Relaxed surfaces of B7N7As3Ge3 (P-3)

Miller indices refer to the conventional cell with roughly a = 6.6 Å, c = 15.6 Å. A slab's termination, or an adsorbate's site, needn't be the most stable one. Unless it was free, the lattice is the bulk crystal's, which may come from another functional.

A (0001) slab (6 As, 14 B, 6 Ge and 14 N atoms), relaxed in r2SCAN:
40
Lattice="6.6053 0 0 -3.3027 5.7204 0 0 0 26.0565" pbc="T T F"
N 1.415 0.273 6.962
B 2.83 0.545 6.98
N 5.662 1.089 6.962
B 0.472 1.362 6.968
N 3.303 1.907 6.987
B 4.718 2.179 6.98
N 0.944 2.724 6.98
B 2.359 2.997 6.98
N -1.415 3.541 6.98
B 0 3.814 6.982
N 2.831 4.359 6.962
B -2.359 4.631 6.968
N 0.472 5.176 6.98
B 1.888 5.448 6.968
As -1.1 1.908 10.704
As 2.2 3.813 10.704
As -1.1 5.719 10.704
Ge 0 0 11.808
Ge 3.303 1.907 11.807
Ge 0 3.814 11.811
Ge 0 0 14.249
Ge 3.303 1.907 14.246
Ge 0 3.814 14.25
As 4.402 0.001 15.352
As 1.103 1.907 15.352
As 4.403 3.812 15.352
B 1.415 0.273 19.089
N 2.831 0.545 19.076
B 5.662 1.089 19.089
N 0.471 1.362 19.095
B 3.303 1.907 19.074
N 4.718 2.179 19.076
B 0.944 2.724 19.077
N 2.359 2.997 19.076
B -1.416 3.541 19.077
N 0 3.814 19.07
B 2.831 4.359 19.089
N -2.359 4.631 19.095
B 0.472 5.176 19.077
N 1.888 5.448 19.095
